Relaxed surfaces of YS (Fm-3m)

Miller indices refer to the conventional cell with roughly a = 5.5 Å. A slab's termination, or an adsorbate's site, needn't be the most stable one. Unless it was free, the lattice is the bulk crystal's, which may come from another functional.

A (100) slab (6 S and 6 Y atoms), relaxed in r2SCAN+rVV10:
12
Lattice="3.8969 0 0 0 3.8969 0 0 0 29.0776" pbc="T T F"
S 1.948 1.948 7.48
Y 0 0 7.843
S 0 0 10.445
Y 1.948 1.948 10.375
Y 0 0 13.114
S 1.948 1.948 13.183
S 0 0 15.895
Y 1.948 1.948 15.963
S 1.948 1.948 18.632
Y 0 0 18.703
Y 1.948 1.948 21.235
S 0 0 21.598

A (310) slab (30 S and 30 Y atoms), relaxed in r2SCAN+rVV10:
60
Lattice="5.511 0 0 0 17.4274 0 0 0 28.3705" pbc="T T F"
S 2.756 0.108 7.542
Y 0 0.162 7.867
S 0 2.72 8.407
S 0 11.394 8.366
Y 2.756 2.599 8.744
Y 2.756 11.441 8.68
S 2.756 5.294 9.251
S 2.756 13.984 9.281
Y 0 13.906 9.499
Y 0 5.152 9.596
S 0 7.82 10.166
Y 2.756 16.56 10.194
S 0 16.556 10.273
Y 2.756 7.784 10.37
Y 0 10.445 11.012
Y 0 1.749 11.086
S 2.756 10.43 11.102
S 2.756 1.705 11.217
Y 2.756 13.034 11.927
Y 2.756 4.355 11.971
S 0 13.055 12.007
S 0 4.323 12.114
Y 0 15.695 12.818
Y 0 6.979 12.869
S 2.756 6.959 12.891
S 2.756 15.66 12.882
S 0 9.589 13.707
Y 2.756 9.614 13.656
S 0 0.859 13.762
Y 2.756 0.879 13.779
Y 0 12.192 14.592
S 2.756 12.211 14.608
Y 0 3.456 14.715
S 2.756 3.481 14.663
S 0 6.112 15.479
Y 2.756 6.092 15.502
S 0 14.838 15.489
Y 2.756 14.803 15.553
S 2.756 8.748 16.257
Y 0 0.036 16.444
S 2.756 0.015 16.363
Y 0 8.716 16.4
S 0 11.366 17.153
S 0 2.64 17.269
Y 2.756 11.322 17.285
Y 2.756 2.626 17.358
Y 0 5.287 18.001
S 2.756 13.942 18.097
S 2.756 5.25 18.204
Y 0 13.938 18.176
Y 2.756 7.919 18.774
Y 2.756 16.592 18.871
S 0 7.776 19.12
S 0 16.514 19.09
Y 0 10.472 19.627
Y 0 1.629 19.69
S 2.756 1.676 20.005
S 2.756 10.351 19.964
Y 2.756 12.909 20.504
S 0 12.963 20.828

A (310) slab (15 S and 15 Y atoms), relaxed in r2SCAN+rVV10:
30
Lattice="5.511 0 0 0 8.7137 0 0 0 27.4992" pbc="T T F"
S 2.756 0.092 7.514
Y 0 0.166 7.848
S 0 2.722 8.388
Y 2.756 2.58 8.707
S 2.756 5.247 9.294
Y 0 5.17 9.544
S 0 7.821 10.249
Y 2.756 7.848 10.168
Y 0 1.725 11.06
S 2.756 1.72 11.189
Y 2.756 4.361 11.985
S 0 4.325 12.067
Y 0 6.997 12.809
S 2.756 6.97 12.849
S 0 0.871 13.75
Y 2.756 0.871 13.75
Y 0 3.46 14.69
S 2.756 3.486 14.65
S 0 6.132 15.433
Y 2.756 6.095 15.514
S 2.756 0.023 16.31
Y 0 0.018 16.44
S 0 2.636 17.25
Y 2.756 2.609 17.331
Y 0 5.286 17.955
S 2.756 5.21 18.206
Y 2.756 7.877 18.792
S 0 7.734 19.111
Y 0 1.577 19.651
S 2.756 1.651 19.985

A (511) slab (30 S and 30 Y atoms), relaxed in r2SCAN+rVV10:
60
Lattice="7.7938 0 0 -1.9484 10.1244 0 0 0 31.209" pbc="T T F"
S 3.898 0.944 7.662
Y 1.955 2.615 8.35
Y 5.84 2.618 8.353
S 3.893 4.543 8.64
S 0.003 4.574 8.562
Y 1.941 6.344 9.418
Y 5.852 6.325 9.422
S -0.016 8.248 9.661
S 3.913 8.239 9.663
Y 1.951 10.089 10.212
Y 5.842 10.107 10.301
S 1.967 1.858 10.862
S 5.827 1.855 10.863
Y -0.004 3.743 11.343
Y 3.902 3.752 11.378
S 1.945 5.61 11.92
S 5.851 5.612 11.932
Y 0 7.493 12.414
Y 3.898 7.49 12.405
S 1.95 9.36 12.925
S 5.847 9.367 12.934
Y 1.951 1.113 13.458
Y 5.845 1.11 13.454
S 0.003 2.983 14.03
S 3.896 2.982 14.052
Y 1.944 4.894 14.496
Y 5.85 4.881 14.507
S 0 6.748 15.09
S 3.898 6.748 15.085
Y 1.948 8.624 15.604
Y 5.845 8.624 15.604
S 1.947 0.377 16.124
S 5.846 0.376 16.119
Y -0.005 2.244 16.702
Y 3.902 2.231 16.713
S 1.949 4.143 17.157
S 5.843 4.141 17.178
Y 0.001 6.015 17.754
Y 3.894 6.012 17.751
S 1.947 7.889 18.284
S 5.843 7.882 18.275
Y -0.001 9.759 18.804
Y 3.897 9.756 18.795
S -0.005 1.512 19.277
S 3.901 1.514 19.289
Y 1.943 3.372 19.831
Y 5.849 3.382 19.866
S 0.019 5.269 20.346
S 3.878 5.266 20.347
Y 5.848 7.142 20.908
Y 1.946 7.16 20.997
S -0.016 9.01 21.545
S 3.913 9.001 21.548
Y -0.007 0.8 21.787
Y 3.904 0.781 21.791
S 1.952 2.581 22.569
S 5.842 2.551 22.647
Y 0.005 4.506 22.856
Y 3.891 4.51 22.859
S 1.947 6.181 23.547

A (511) slab (15 S and 15 Y atoms), relaxed in r2SCAN+rVV10 with the first 14 atoms held:
30
Lattice="3.8969 0 0 -1.9484 10.1244 0 0 0 30.6787" pbc="T T F"
S 1.948 5.625 11.892
Y 0 7.5 12.423
S 1.948 9.374 12.953
Y 1.948 1.125 13.483
S 0 3 14.014
Y 1.948 4.875 14.544
S 0 6.75 15.074
Y 1.948 8.624 15.604
S 1.948 0.375 16.135
Y 0 2.25 16.665
S 1.948 4.125 17.195
Y 0 6 17.726
S 1.948 7.875 18.256
Y 0 9.749 18.786
S 0 0.939 7.707
Y 1.948 2.599 8.317
S 0 4.585 8.577
Y 1.948 6.363 9.397
S 0 8.241 9.691
Y 1.948 10.095 10.238
S 1.948 1.871 10.851
Y 0 3.779 11.359
S 0 1.515 19.254
Y 1.948 3.384 19.872
S 0 5.274 20.306
Y 1.948 7.133 20.92
S 0 8.994 21.54
Y 0 0.794 21.776
S 1.948 2.553 22.614
Y 0 4.46 22.797

A (110) slab (16 S and 16 Y atoms), relaxed in r2SCAN+rVV10:
32
Lattice="5.511 0 0 0 7.7938 0 0 0 30.8875" pbc="T T F"
S 2.756 0 7.582
Y 0 0 7.951
S 0 2.033 9.547
S 0 5.761 9.547
Y 2.756 1.821 9.689
Y 2.756 5.973 9.689
Y 0 0 11.537
Y 0 3.897 11.518
S 2.756 3.897 11.518
S 2.756 0 11.603
Y 2.756 1.949 13.467
S 0 1.971 13.494
S 0 5.823 13.494
Y 2.756 5.845 13.467
Y 0 0 15.405
S 2.756 3.897 15.437
S 2.756 0 15.45
Y 0 3.897 15.483
S 0 1.926 17.393
Y 2.756 1.948 17.421
Y 2.756 5.846 17.421
S 0 5.867 17.393
S 2.756 3.897 19.285
Y 0 0 19.37
S 2.756 0 19.37
Y 0 3.897 19.35
Y 2.756 2.076 21.199
Y 2.756 5.718 21.199
S 0 1.864 21.341
S 0 5.929 21.341
Y 0 3.897 22.937
S 2.756 3.897 23.305

A (111) slab (5 S and 5 Y atoms), relaxed in r2SCAN+rVV10 with the first 4 atoms held:
10
Lattice="3.8969 0 0 -1.9484 3.3748 0 0 0 29.6181" pbc="T T F"
Y 0 2.25 12.423
S 0 0 14.014
Y 1.948 1.125 15.604
S 0 2.25 17.195
S 0 2.25 7.66
Y 0 0 8.958
S 1.948 1.125 10.762
Y 0 0 18.859
S 1.948 1.125 20.39
Y 0 2.25 21.926

A (211) slab (14 S and 14 Y atoms), relaxed in r2SCAN+rVV10 with the first 14 atoms held:
28
Lattice="3.8969 0 0 0 9.5454 0 0 0 31.0491" pbc="T T F"
S 0 1.591 12.15
Y 0 6.364 12.15
Y 1.948 3.182 13.275
S 1.948 7.954 13.275
Y 0 0 14.4
S 0 4.773 14.4
S 1.948 1.591 15.525
Y 1.948 6.364 15.525
Y 0 3.182 16.649
S 0 7.954 16.649
Y 1.948 0 17.774
S 1.948 4.773 17.774
S 0 1.591 18.899
Y 0 6.364 18.899
Y 0 9.437 7.843
S 1.948 1.629 8.67
Y 1.948 6.419 8.825
Y 0 3.138 9.903
S 0 7.918 9.983
S 1.948 4.765 11.019
Y 1.948 9.54 10.985
Y 1.948 3.198 20.039
S 1.948 8 20.067
S 0 4.771 21.183
Y 0 0.097 21.396
S 1.948 1.651 22.194
Y 1.948 6.423 22.219
S 0 7.79 23.325

A (311) slab (18 S and 18 Y atoms), relaxed in r2SCAN+rVV10:
36
Lattice="6.7496 0 0 2.2499 7.462 0 0 0 30.2547" pbc="T T F"
S 6.889 4.033 7.678
Y 1.052 1.736 8.618
Y 2.186 5.433 8.617
S 4.513 6.798 9.204
S 3.361 3.046 9.266
Y 5.614 4.435 10.062
Y 4.473 0.675 10.159
S 6.722 2.061 10.996
S 7.854 5.761 10.988
Y 2.23 3.397 11.812
Y 3.359 7.131 11.787
S 3.37 1.018 12.625
S 4.495 4.754 12.613
Y 5.626 2.371 13.45
Y 6.762 6.107 13.431
S 6.746 0 14.307
S 7.861 3.738 14.323
Y 2.25 1.357 15.127
Y 3.375 5.088 15.127
S 4.503 2.713 15.948
S 5.639 6.437 15.931
Y 5.623 0.342 16.805
Y 6.737 4.068 16.824
S 1.13 1.695 17.63
S 2.254 5.422 17.642
Y 4.519 6.778 18.443
Y 3.391 3.044 18.468
S 4.527 0.652 19.258
S 5.645 4.414 19.267
Y 6.776 2.039 20.096
Y 7.885 5.74 20.193
S 3.388 7.13 20.989
S 2.237 3.377 21.051
Y 3.448 0.978 21.637
Y 4.564 4.742 21.638
S 6.61 6.143 22.576
